Relaxed surfaces of CoVO3 (P-1)

Miller indices refer to the conventional cell with roughly a = 5.4 Å, b = 5.4 Å, c = 5.4 Å, alpha = 55.5°, beta = 55.5°, gamma = 55.5°. A slab's termination, or an adsorbate's site, needn't be the most stable one. Unless it was free, the lattice is the bulk crystal's, which may come from another functional.

A (111) slab with O2H added as an adsorbate (8 Co, 1 H, 26 O and 8 V atoms, net moment 1 μB), relaxed in r2SCAN+U with the first 12 atoms held:
43
Lattice="5.099 0 0 0.233 8.554 0 0 0 23.1352" pbc="T T F"
Co 4.811 0.07 6.549
Co 2.38 4.347 6.551
O 2.962 0.097 6.908
O 0.774 1.602 6.91
O 3.306 2.756 6.928
O 0.529 4.374 6.906
O 3.44 5.879 6.908
O 0.873 7.033 6.927
V 4.934 2.827 7.811
V 2.502 7.104 7.81
V 2.438 1.464 8.144
V 5.105 5.743 8.142
O 4.107 1.522 9.066
O 1.517 2.717 9.077
O 4.359 4.163 9.097
O 1.675 5.801 9.063
O 4.192 7.002 9.07
O 1.929 8.442 9.107
Co 2.534 4.247 9.987
Co 5.196 8.53 10.016
Co 5.017 2.846 10.622
Co 2.614 7.178 10.653
O 3.191 2.971 11.512
O 0.94 4.399 11.511
O 3.47 5.602 11.528
O 0.764 7.249 11.516
O 3.399 0.154 11.561
O 0.772 1.308 11.567
V 2.451 1.421 12.436
V 5.151 5.634 12.398
V 2.642 4.357 12.835
V 5.297 8.508 12.917
O 1.686 5.582 13.641
O 4.508 7.127 13.638
O 1.529 0.043 13.653
O 4.173 1.284 13.667
O 1.941 2.753 13.701
O 4.283 4.413 13.667
Co 0.096 2.829 14.133
Co 2.712 7.038 14.529
O 2.693 7.244 16.347
O 3.45 6.003 16.506
H 4.321 6.344 16.76

A (111) slab with O2H added as an adsorbate (8 Co, 1 H, 26 O and 8 V atoms, net moment 1 μB), relaxed in r2SCAN+U with the first 12 atoms held:
43
Lattice="5.099 0 0 0.233 8.554 0 0 0 23.1352" pbc="T T F"
Co 4.811 0.07 6.549
Co 2.38 4.347 6.551
O 2.962 0.097 6.908
O 0.774 1.602 6.91
O 3.306 2.756 6.928
O 0.529 4.374 6.906
O 3.44 5.879 6.908
O 0.873 7.033 6.927
V 4.934 2.827 7.811
V 2.502 7.104 7.81
V 2.438 1.464 8.144
V 5.105 5.743 8.142
O 4.108 1.518 9.064
O 1.518 2.718 9.077
O 4.357 4.164 9.099
O 1.675 5.798 9.063
O 4.192 7.003 9.072
O 1.923 8.442 9.107
Co 2.534 4.248 9.992
Co 5.192 8.529 10.021
Co 5.019 2.847 10.622
Co 2.608 7.176 10.651
O 3.194 2.967 11.515
O 0.939 4.401 11.514
O 3.465 5.603 11.533
O 0.759 7.25 11.527
O 3.392 0.149 11.568
O 0.769 1.308 11.578
V 2.448 1.419 12.442
V 5.145 5.632 12.409
V 2.634 4.356 12.839
V 5.297 8.507 12.927
O 1.686 5.585 13.648
O 1.525 0.051 13.668
O 4.168 1.282 13.679
O 1.935 2.754 13.704
O 4.28 4.411 13.672
O 4.506 7.126 13.651
Co 0.091 2.828 14.147
Co 2.71 7.045 14.538
O 2.644 7.225 16.356
O 3.379 5.975 16.558
H 4.235 6.311 16.862

A (111) slab (8 Co, 24 O and 8 V atoms), relaxed in r2SCAN+U with the first 12 atoms held:
40
Lattice="5.099 0 0 0.233 8.554 0 0 0 23.1352" pbc="T T F"
Co 4.811 0.07 6.549
Co 2.38 4.347 6.551
O 2.962 0.097 6.908
O 0.774 1.602 6.91
O 3.306 2.756 6.928
O 0.529 4.374 6.906
O 3.44 5.879 6.908
O 0.873 7.033 6.927
V 4.934 2.827 7.811
V 2.502 7.104 7.81
V 2.438 1.464 8.144
V 5.105 5.743 8.142
O 4.107 1.52 9.064
O 1.522 2.724 9.075
O 4.354 4.168 9.103
O 1.675 5.797 9.063
O 4.188 7.001 9.074
O 1.92 8.444 9.103
Co 2.529 4.249 10.007
Co 5.194 8.527 10.007
Co 5.037 2.876 10.63
Co 2.604 7.153 10.63
O 3.213 2.958 11.535
O 0.779 7.236 11.533
O 3.378 0.126 11.561
O 0.792 1.33 11.573
O 0.946 4.402 11.562
O 3.458 5.605 11.572
V 2.462 1.383 12.491
V 5.127 5.66 12.491
V 5.065 0.022 12.826
V 2.631 4.299 12.827
O 1.595 0.093 13.707
O 4.129 1.246 13.728
O 1.939 2.75 13.732
O 4.261 4.371 13.708
O 1.696 5.525 13.728
O 4.605 7.027 13.729
Co 0.088 2.781 14.089
Co 2.755 7.058 14.087
